Relaxed structures: P4/mmm CoPt(001) on Pm-3m HoMg(100)

2 cells of CoPt(001) on 1 of HoMg(100), with [1-10] along [010]; the film is strained by −0.4% and −0.4% in the plane and +0.4% along its normal. The learned potential PET-MAD placed the film on the substrate, for up to three pairs of terminations. DFT then relaxed up to 6 Å on each side of the interface, with the rest of the substrate held and the rest of the film rigid, and the same atoms of each slab alone.

The interface (8 Co, 4 Ho, 4 Mg and 8 Pt atoms), relaxed in r2SCAN+rVV10:
24
Lattice="3.7637 0 0 0 3.7637 0 0 0 43.2" pbc="T T F"
Mg 1.882 1.882 7.223
Ho 3.762 0 9.197
Mg 1.883 1.881 11.125
Ho 0 0 13.017
Mg 1.882 1.882 14.899
Ho 3.76 3.762 16.825
Mg 1.876 1.879 18.684
Ho 3.754 3.759 20.827
Pt 3.752 1.877 22.934
Pt 1.87 3.759 22.934
Co 1.87 1.877 24.742
Co 3.752 3.759 24.771
Pt 3.752 1.877 26.617
Pt 1.87 3.759 26.617
Co 1.87 1.877 28.465
Co 3.752 3.759 28.465
Pt 3.752 1.877 30.329
Pt 1.87 3.759 30.329
Co 1.87 1.877 32.192
Co 3.752 3.759 32.192
Pt 3.752 1.877 34.056
Pt 1.87 3.759 34.056
Co 1.87 1.877 35.92
Co 3.752 3.759 35.92

The strained slab of P4/mmm CoPt(001) alone (8 Co and 8 Pt atoms), relaxed in r2SCAN+rVV10:
16
Lattice="3.7637 0 0 0 3.7637 0 0 0 26.88" pbc="T T F"
Pt 3.751 1.877 7.007
Pt 1.869 3.759 7.007
Co 1.869 1.877 8.769
Co 3.751 3.759 8.769
Pt 3.751 1.877 10.661
Pt 1.869 3.759 10.661
Co 1.869 1.877 12.508
Co 3.751 3.759 12.508
Pt 3.751 1.877 14.372
Pt 1.869 3.759 14.372
Co 1.869 1.877 16.235
Co 3.751 3.759 16.235
Pt 3.751 1.877 18.099
Pt 1.869 3.759 18.099
Co 1.869 1.877 19.963
Co 3.751 3.759 19.963

The interface (8 Co, 4 Ho, 4 Mg and 8 Pt atoms), relaxed in r2SCAN+rVV10:
24
Lattice="3.7637 0 0 0 3.7637 0 0 0 43.2" pbc="T T F"
Mg 1.882 1.882 7.333
Ho 3.762 0 9.307
Mg 1.883 1.881 11.234
Ho 0 0 13.126
Mg 1.882 1.882 15.008
Ho 3.762 3.763 16.873
Mg 1.879 1.88 18.704
Ho 3.759 3.76 20.715
Co 3.755 1.875 22.844
Co 1.874 3.755 22.845
Pt 1.874 1.874 24.708
Pt 3.756 3.756 24.71
Co 3.755 1.874 26.553
Co 1.874 3.756 26.551
Pt 1.873 1.874 28.412
Pt 3.755 3.756 28.412
Co 3.755 1.874 30.276
Co 1.873 3.756 30.276
Pt 1.873 1.874 32.14
Pt 3.755 3.756 32.14
Co 3.755 1.874 34.003
Co 1.873 3.756 34.003
Pt 1.873 1.874 35.867
Pt 3.755 3.756 35.867

The strained slab of P4/mmm CoPt(001) alone (8 Co and 8 Pt atoms), relaxed in r2SCAN+rVV10:
16
Lattice="3.7637 0 0 0 3.7637 0 0 0 26.88" pbc="T T F"
Co 3.754 1.872 6.965
Co 1.872 3.754 6.965
Pt 1.872 1.872 8.786
Pt 3.754 3.754 8.786
Co 3.754 1.872 10.636
Co 1.872 3.754 10.636
Pt 1.872 1.872 12.508
Pt 3.754 3.754 12.508
Co 3.754 1.872 14.372
Co 1.872 3.754 14.372
Pt 1.872 1.872 16.235
Pt 3.754 3.754 16.235
Co 3.754 1.872 18.099
Co 1.872 3.754 18.099
Pt 1.872 1.872 19.963
Pt 3.754 3.754 19.963

The interface (8 Co, 4 Ho, 4 Mg and 8 Pt atoms), relaxed in r2SCAN+rVV10:
24
Lattice="3.7637 0 0 0 3.7637 0 0 0 40.96" pbc="T T F"
Ho 3.761 0.002 6.805
Mg 1.881 1.885 8.661
Ho 3.758 0.002 10.577
Mg 1.882 1.882 12.496
Ho 0 0 14.378
Mg 1.882 1.881 16.314
Ho 0.001 3.762 18.234
Mg 1.882 1.88 19.455
Pt 0.001 1.88 21.165
Pt 1.882 3.762 21.165
Co 1.882 1.88 22.975
Co 0 3.762 22.968
Pt 0 1.88 24.836
Pt 1.882 3.761 24.836
Co 1.882 1.88 26.676
Co 0 3.761 26.676
Pt 0 1.88 28.54
Pt 1.882 3.761 28.54
Co 1.882 1.88 30.404
Co 0 3.761 30.404
Pt 0 1.88 32.267
Pt 1.882 3.761 32.267
Co 1.882 1.88 34.131
Co 0 3.761 34.131
